Relaxed structures from a DFT study of an adlayer of BH on Rh(111)

They can include metastable forms and reference structures, such as a clean host or a free molecule. Learned potentials proposed many of the starting structures, and made any amorphous part.

A slab (B20H20Rh64), relaxed in rev-vdW-DF2 with the first 32 atoms held:
104
Lattice="10.7803 0 0 -5.3901 9.336 0 0 0 22.5" pbc="T T F"
Rh 0 1.556 6
Rh 2.695 1.556 6
Rh 5.39 1.556 6
Rh 8.085 1.556 6
Rh -1.347 3.89 6
Rh 1.347 3.89 6
Rh 4.043 3.89 6
Rh 6.738 3.89 6
Rh -2.695 6.224 6
Rh 0 6.224 6
Rh 2.695 6.224 6
Rh 5.39 6.224 6
Rh -4.043 8.558 6
Rh -1.348 8.558 6
Rh 1.348 8.558 6
Rh 4.043 8.558 6
Rh 1.347 0.778 8.2
Rh 4.043 0.778 8.2
Rh 6.738 0.778 8.2
Rh 9.433 0.778 8.2
Rh 0 3.112 8.2
Rh 2.695 3.112 8.2
Rh 5.39 3.112 8.2
Rh 8.085 3.112 8.2
Rh -1.347 5.446 8.2
Rh 1.347 5.446 8.2
Rh 4.043 5.446 8.2
Rh 6.738 5.446 8.2
Rh -2.695 7.78 8.2
Rh 0 7.78 8.2
Rh 2.695 7.78 8.2
Rh 5.39 7.78 8.2
Rh 2.694 4.668 10.343
Rh -1.342 7 10.345
Rh 6.734 6.998 10.342
Rh 2.691 0.003 10.359
Rh 5.393 0.002 10.399
Rh 8.076 0.009 10.361
Rh 10.772 0.006 10.389
Rh -1.346 2.331 10.377
Rh 1.341 2.322 10.384
Rh 4.056 2.319 10.385
Rh 6.741 2.329 10.374
Rh -0.017 4.659 10.381
Rh 5.407 4.652 10.361
Rh 8.085 4.659 10.396
Rh 1.343 7.01 10.374
Rh 4.052 7.019 10.376
Rh 8.09 1.565 12.451
Rh 1.373 3.905 12.613
Rh 4.054 3.911 12.598
Rh -2.686 6.219 12.634
Rh 5.393 6.248 12.63
Rh 2.725 6.254 12.554
Rh 2.704 1.547 12.708
Rh 0.022 6.226 12.709
Rh -4.068 8.541 12.674
Rh -1.343 8.549 12.656
Rh 4.031 8.582 12.784
Rh -0.009 1.566 12.884
Rh 5.426 1.56 12.898
Rh -1.351 3.862 12.898
Rh 6.742 3.875 12.907
Rh 1.386 8.577 12.867
B 2.737 4.78 14.001
B 1.444 2.512 14.14
B 3.974 2.523 14.133
B 0.202 4.645 14.147
B 5.148 4.757 14.128
B 6.812 5.63 14.143
B 1.569 6.861 14.123
B 5.338 7.681 14.121
B -2.724 7.78 14.074
B 1.406 0.589 14.182
B 3.987 0.611 14.172
B -1.442 5.598 14.159
B -0.146 7.776 14.165
B 9.651 0.637 14.521
B 2.746 9.053 14.536
B 6.59 0.643 14.569
B -1.153 2.422 14.576
B 6.56 2.427 14.589
B 8.093 3.331 14.587
B 8.111 1.52 15.188
H 2.734 4.753 15.192
H 3.869 0.449 15.348
H 1.563 2.696 15.312
H 3.857 2.724 15.303
H 0.413 4.662 15.321
H 4.946 4.769 15.306
H -1.544 5.794 15.331
H 6.925 5.818 15.315
H 1.643 6.666 15.298
H 5.373 7.577 15.31
H -2.718 7.772 15.265
H -0.347 7.761 15.34
H 1.532 0.431 15.358
H 5.983 0.269 15.536
H 10.266 0.28 15.49
H -0.533 2.768 15.544
H 2.813 8.316 15.483
H 5.947 2.785 15.559
H 8.096 4.035 15.561
H 8.124 1.503 16.39

A slab (B24H24Rh64), relaxed in rev-vdW-DF2 with the first 32 atoms held:
112
Lattice="10.7803 0 0 -5.3901 9.336 0 0 0 22.5" pbc="T T F"
Rh 0 1.556 6
Rh 2.695 1.556 6
Rh 5.39 1.556 6
Rh 8.085 1.556 6
Rh -1.347 3.89 6
Rh 1.347 3.89 6
Rh 4.043 3.89 6
Rh 6.738 3.89 6
Rh -2.695 6.224 6
Rh 0 6.224 6
Rh 2.695 6.224 6
Rh 5.39 6.224 6
Rh -4.043 8.558 6
Rh -1.348 8.558 6
Rh 1.348 8.558 6
Rh 4.043 8.558 6
Rh 1.347 0.778 8.2
Rh 4.043 0.778 8.2
Rh 6.738 0.778 8.2
Rh 9.433 0.778 8.2
Rh 0 3.112 8.2
Rh 2.695 3.112 8.2
Rh 5.39 3.112 8.2
Rh 8.085 3.112 8.2
Rh -1.347 5.446 8.2
Rh 1.347 5.446 8.2
Rh 4.043 5.446 8.2
Rh 6.738 5.446 8.2
Rh -2.695 7.78 8.2
Rh 0 7.78 8.2
Rh 2.695 7.78 8.2
Rh 5.39 7.78 8.2
Rh 4.051 2.339 10.308
Rh -0.003 4.666 10.344
Rh 2.671 4.671 10.349
Rh 8.088 4.656 10.313
Rh -2.707 9.322 10.349
Rh 0.017 0 10.439
Rh 5.393 0.002 10.365
Rh 8.091 0.007 10.41
Rh -1.335 2.31 10.355
Rh 1.33 2.33 10.351
Rh 6.75 2.334 10.383
Rh 5.401 4.674 10.373
Rh -1.347 7 10.371
Rh 1.339 7.008 10.4
Rh 4.066 6.996 10.393
Rh 6.737 6.991 10.438
Rh -1.33 3.845 12.39
Rh 2.713 1.564 12.48
Rh 3.987 3.883 12.508
Rh 5.41 1.587 12.62
Rh -2.672 6.149 12.647
Rh 2.707 6.218 12.632
Rh 4.051 8.531 12.645
Rh 6.8 3.85 12.674
Rh -1.364 8.567 12.693
Rh 1.251 3.856 12.753
Rh 0.009 6.183 12.836
Rh 1.348 8.589 12.808
Rh 8.177 1.597 12.906
Rh -4.11 8.471 12.922
Rh 5.381 6.101 13.338
Rh 0.03 1.458 13.51
B 2.665 0.244 14.019
B 4.058 2.407 13.957
B 5.298 4.133 14.011
B 2.663 4.645 13.977
B -2.599 7.64 14.03
B 1.814 2.358 14.059
B 5.032 0.288 14.221
B 6.706 0.989 14.187
B 1.555 6.913 14.158
B 3.815 7.106 14.192
B -0.09 7.77 14.206
B 2.851 9.219 14.171
B 7.842 4.844 14.275
B -1.407 5.696 14.411
B 5.204 8.943 14.363
B 7.695 3.107 14.532
B 0.091 4.819 14.55
B -0.127 3.158 14.691
B 9.184 2.21 14.813
H 2.764 0.446 15.182
H 4.033 2.39 15.159
B -1.577 4.012 15.226
H 2.658 4.567 15.162
B 6.507 6.115 15.167
H 5.351 3.938 15.324
H 1.694 6.885 15.343
B -3.824 7.699 15.294
H -2.483 7.682 15.306
H 4.689 0.437 15.353
H 6.639 1.027 15.38
H 2.124 2.431 15.351
B 5.027 5.238 15.363
H -1.439 6.337 15.427
H 3.667 7.207 15.366
H -0.206 7.752 15.396
H 2.877 9.062 15.351
B 0.905 1.938 15.485
H 6.983 2.92 15.49
H 0.693 5.193 15.522
H 7.442 5.311 15.467
H 4.972 8.798 15.52
H 9.069 1.586 15.834
H 0.432 3.025 15.949
H 4.091 5.285 16.086
H -3.889 8.419 16.243
H 5.902 5.673 16.25
H 0.933 1.168 16.39
H -1.65 4.166 16.419

A slab (B24H24Rh64), relaxed in rev-vdW-DF2 with the first 32 atoms held:
112
Lattice="10.7803 0 0 -5.3901 9.336 0 0 0 22.5" pbc="T T F"
Rh 0 1.556 6
Rh 2.695 1.556 6
Rh 5.39 1.556 6
Rh 8.085 1.556 6
Rh -1.347 3.89 6
Rh 1.347 3.89 6
Rh 4.043 3.89 6
Rh 6.738 3.89 6
Rh -2.695 6.224 6
Rh 0 6.224 6
Rh 2.695 6.224 6
Rh 5.39 6.224 6
Rh -4.043 8.558 6
Rh -1.348 8.558 6
Rh 1.348 8.558 6
Rh 4.043 8.558 6
Rh 1.347 0.778 8.2
Rh 4.043 0.778 8.2
Rh 6.738 0.778 8.2
Rh 9.433 0.778 8.2
Rh 0 3.112 8.2
Rh 2.695 3.112 8.2
Rh 5.39 3.112 8.2
Rh 8.085 3.112 8.2
Rh -1.347 5.446 8.2
Rh 1.347 5.446 8.2
Rh 4.043 5.446 8.2
Rh 6.738 5.446 8.2
Rh -2.695 7.78 8.2
Rh 0 7.78 8.2
Rh 2.695 7.78 8.2
Rh 5.39 7.78 8.2
Rh 5.405 0.009 10.322
Rh 10.77 0.015 10.332
Rh 2.697 4.657 10.331
Rh 6.73 6.996 10.346
Rh 2.693 0.018 10.361
Rh 8.097 0.007 10.381
Rh 1.345 2.326 10.377
Rh 4.041 2.313 10.387
Rh 6.748 2.317 10.398
Rh 9.419 2.329 10.394
Rh 8.088 4.644 10.358
Rh -0.016 4.681 10.385
Rh 5.405 4.677 10.369
Rh -1.335 7.003 10.364
Rh 1.34 6.995 10.366
Rh 4.069 6.992 10.39
Rh -4.001 8.547 12.545
Rh 1.346 3.945 12.557
Rh 4.011 3.906 12.551
Rh -2.69 6.236 12.596
Rh 2.722 6.223 12.579
Rh -1.38 8.556 12.571
Rh 1.356 8.582 12.613
Rh -0.08 1.584 12.685
Rh 5.341 1.59 12.712
Rh 6.769 3.848 12.717
Rh 4.076 8.546 12.678
Rh -1.349 3.908 12.793
Rh 2.679 1.542 13.173
Rh 0.027 6.28 13.209
Rh 5.338 6.349 13.296
Rh 8.049 1.37 13.64
B 1.13 2.611 14.035
B 5.263 4.428 14.047
B 2.69 4.682 13.961
B -2.689 7.777 13.982
B 7.013 5.417 14.081
B 1.001 0.481 14.163
B 4.114 2.631 14.184
B 0.159 4.456 14.217
B -1.622 5.486 14.232
B 1.779 7.161 14.179
B -0.105 8.248 14.189
B 4.352 0.427 14.333
B 6.157 0.475 14.334
B 6.408 2.51 14.316
B 5.663 8.188 14.345
B 9.948 0.452 14.41
B -1.098 2.466 14.38
B 8.087 3.371 14.381
B 3.566 7.108 14.379
B 2.733 8.688 14.358
B 1.967 1.611 15.205
H 2.682 4.66 15.163
H -2.686 7.776 15.182
B 5.744 5.585 15.276
B 0.347 6.846 15.255
H 1.127 2.618 15.361
H 4.118 2.763 15.369
H 0.27 4.372 15.404
H 5.266 4.362 15.388
H 7.042 5.354 15.415
H -1.759 5.536 15.418
H 4.003 0.472 15.485
H 1.209 0.6 15.488
H -0.817 2.578 15.54
H 6.141 2.625 15.477
H 8.05 3.682 15.539
H 3.737 6.826 15.539
H 1.597 6.989 15.525
H -0.169 7.995 15.529
H 5.815 7.961 15.515
H 9.892 0.449 15.613
B 7.528 0.614 15.578
H 6.271 0.442 15.737
H 2.605 8.776 15.764
H 2.587 1.704 16.217
H 0.008 6.247 16.228
H 5.461 6.074 16.323
H 7.897 1.285 16.496

A slab (B24H24Rh64), relaxed in rev-vdW-DF2 with the first 32 atoms held:
112
Lattice="10.7803 0 0 -5.3901 9.336 0 0 0 22.5" pbc="T T F"
Rh 0 1.556 6
Rh 2.695 1.556 6
Rh 5.39 1.556 6
Rh 8.085 1.556 6
Rh -1.347 3.89 6
Rh 1.347 3.89 6
Rh 4.043 3.89 6
Rh 6.738 3.89 6
Rh -2.695 6.224 6
Rh 0 6.224 6
Rh 2.695 6.224 6
Rh 5.39 6.224 6
Rh -4.043 8.558 6
Rh -1.348 8.558 6
Rh 1.348 8.558 6
Rh 4.043 8.558 6
Rh 1.347 0.778 8.2
Rh 4.043 0.778 8.2
Rh 6.738 0.778 8.2
Rh 9.433 0.778 8.2
Rh 0 3.112 8.2
Rh 2.695 3.112 8.2
Rh 5.39 3.112 8.2
Rh 8.085 3.112 8.2
Rh -1.347 5.446 8.2
Rh 1.347 5.446 8.2
Rh 4.043 5.446 8.2
Rh 6.738 5.446 8.2
Rh -2.695 7.78 8.2
Rh 0 7.78 8.2
Rh 2.695 7.78 8.2
Rh 5.39 7.78 8.2
Rh -1.349 2.336 10.332
Rh 1.346 7.004 10.332
Rh 0.005 0.002 10.353
Rh 2.709 0.002 10.377
Rh 1.349 2.347 10.365
Rh 4.041 2.317 10.365
Rh 6.726 2.339 10.378
Rh -2.684 4.658 10.445
Rh 0.013 4.659 10.358
Rh 2.701 4.67 10.353
Rh 5.404 4.67 10.377
Rh -1.359 7.007 10.378
Rh 4.044 7.015 10.365
Rh 6.736 6.985 10.365
Rh 0.011 9.326 10.445
Rh 2.708 9.326 10.358
Rh 8.093 1.544 12.585
Rh 0.016 1.578 12.621
Rh 2.704 1.596 12.627
Rh 4.052 3.93 12.589
Rh 0.008 6.212 12.584
Rh 2.711 6.246 12.621
Rh 5.399 6.264 12.627
Rh -4.033 8.598 12.589
Rh -1.317 3.87 12.713
Rh 1.378 8.538 12.713
Rh 5.385 1.496 12.82
Rh 1.424 3.936 12.77
Rh 6.749 3.878 12.84
Rh -2.7 6.164 12.82
Rh -1.336 8.546 12.84
Rh 4.119 8.604 12.771
B 1.34 0.768 14.041
B 4.035 5.436 14.041
B 8.092 0.138 14.097
B 6.908 2.193 14.127
B 9.319 2.245 14.066
B 0.007 4.806 14.097
B -1.177 6.861 14.127
B 1.234 6.913 14.066
B 0.255 2.951 14.18
B 5.191 3.184 14.178
B 2.95 7.619 14.18
B -2.894 7.852 14.179
B 3.447 2.805 14.323
B 8.091 4.638 14.299
B 6.142 7.474 14.323
B 0.005 9.307 14.3
B 2.582 4.433 14.62
B 5.277 9.101 14.62
B 2.744 1.333 15.003
B 4.48 1.526 15
B 5.439 6.001 15.003
B 7.175 6.196 14.999
B 6.308 4.484 15.107
B -1.776 9.152 15.107
H 0.813 0.541 15.185
H 3.508 5.208 15.185
H 7.986 0.275 15.277
H 7.034 2.098 15.304
H 9.192 2.172 15.254
H 0.523 2.806 15.339
H -2.054 4.365 15.273
H -0.1 4.943 15.277
H -1.051 6.766 15.304
H 1.107 6.84 15.254
H 3.218 7.474 15.339
H 0.641 9.032 15.272
H 2.981 3.442 15.367
H 5.266 3.666 15.371
H 5.676 8.111 15.367
H -2.818 8.334 15.372
H 9.902 0.114 15.484
H 1.816 4.781 15.484
H 2.245 1.714 16.043
H 4.94 6.382 16.042
H 4.991 1.64 16.082
H 6.758 4.072 16.149
H -3.094 6.308 16.082
H -1.327 8.739 16.15

A slab (B24H24Rh64), relaxed in rev-vdW-DF2 with the first 32 atoms held:
112
Lattice="10.7803 0 0 -5.3901 9.336 0 0 0 22.5" pbc="T T F"
Rh 0 1.556 6
Rh 2.695 1.556 6
Rh 5.39 1.556 6
Rh 8.085 1.556 6
Rh -1.347 3.89 6
Rh 1.347 3.89 6
Rh 4.043 3.89 6
Rh 6.738 3.89 6
Rh -2.695 6.224 6
Rh 0 6.224 6
Rh 2.695 6.224 6
Rh 5.39 6.224 6
Rh -4.043 8.558 6
Rh -1.348 8.558 6
Rh 1.348 8.558 6
Rh 4.043 8.558 6
Rh 1.347 0.778 8.2
Rh 4.043 0.778 8.2
Rh 6.738 0.778 8.2
Rh 9.433 0.778 8.2
Rh 0 3.112 8.2
Rh 2.695 3.112 8.2
Rh 5.39 3.112 8.2
Rh 8.085 3.112 8.2
Rh -1.347 5.446 8.2
Rh 1.347 5.446 8.2
Rh 4.043 5.446 8.2
Rh 6.738 5.446 8.2
Rh -2.695 7.78 8.2
Rh 0 7.78 8.2
Rh 2.695 7.78 8.2
Rh 5.39 7.78 8.2
Rh 2.695 0.029 10.338
Rh 5.413 0.02 10.312
Rh 10.77 0.012 10.331
Rh 2.689 4.651 10.332
Rh -1.334 7.003 10.335
Rh 6.731 6.997 10.346
Rh 8.093 0.013 10.375
Rh 1.342 2.321 10.379
Rh 4.044 2.32 10.392
Rh 6.757 2.333 10.423
Rh 9.428 2.326 10.409
Rh 8.09 4.644 10.367
Rh -0.019 4.686 10.39
Rh 5.405 4.672 10.397
Rh 1.335 6.999 10.359
Rh 4.061 6.984 10.393
Rh 1.319 3.909 12.55
Rh -3.975 8.526 12.547
Rh -1.351 8.579 12.486
Rh 4.002 3.89 12.585
Rh -2.653 6.223 12.582
Rh 2.643 6.192 12.563
Rh 4.007 8.511 12.633
Rh 1.331 8.627 12.622
Rh -0.112 1.541 12.727
Rh 5.372 1.602 12.748
Rh -1.381 3.889 12.804
Rh 6.72 3.896 12.835
Rh 2.664 1.52 13.131
Rh 0.012 6.284 13.189
Rh 5.294 6.297 13.163
Rh 8.103 1.399 13.685
B -2.58 7.79 13.924
B 1.125 2.573 14.027
B 2.668 4.653 13.964
B 6.95 5.563 14.096
B -0.137 8.241 14.142
B 0.965 0.413 14.208
B 4.271 0.441 14.242
B 4.103 2.565 14.182
B 0.152 4.463 14.204
B 5.182 4.469 14.191
B -1.619 5.479 14.221
B 1.759 7.211 14.192
B 5.676 8.107 14.228
B 3.528 7.013 14.286
B 2.715 8.685 14.334
B 10.014 0.236 14.38
B 6.196 0.532 14.424
B 6.446 2.449 14.418
B -1.076 2.548 14.391
B 8.035 3.406 14.454
H -2.542 7.806 15.123
B 1.987 1.583 15.186
H 2.639 4.64 15.165
B 5.919 6.527 15.237
B 0.307 6.87 15.229
H 3.986 0.425 15.408
H 1.164 2.6 15.355
H 4.123 2.68 15.36
H 0.285 4.395 15.391
H 5.087 4.386 15.372
H -1.774 5.537 15.402
H 7.096 5.905 15.374
H 1.243 0.567 15.514
H -0.768 2.58 15.547
H 3.693 6.78 15.456
H 1.55 7.039 15.525
H 6.222 7.766 15.46
H -0.214 8.033 15.47
H 6.243 0.454 15.624
B 8.642 0.559 15.58
H 6.151 2.613 15.566
H 8.064 3.743 15.605
H 9.904 0.332 15.742
H 2.756 8.732 15.748
H 2.612 1.669 16.196
H -0.043 6.294 16.212
H 5.384 6.205 16.251
H 8.331 1.187 16.549
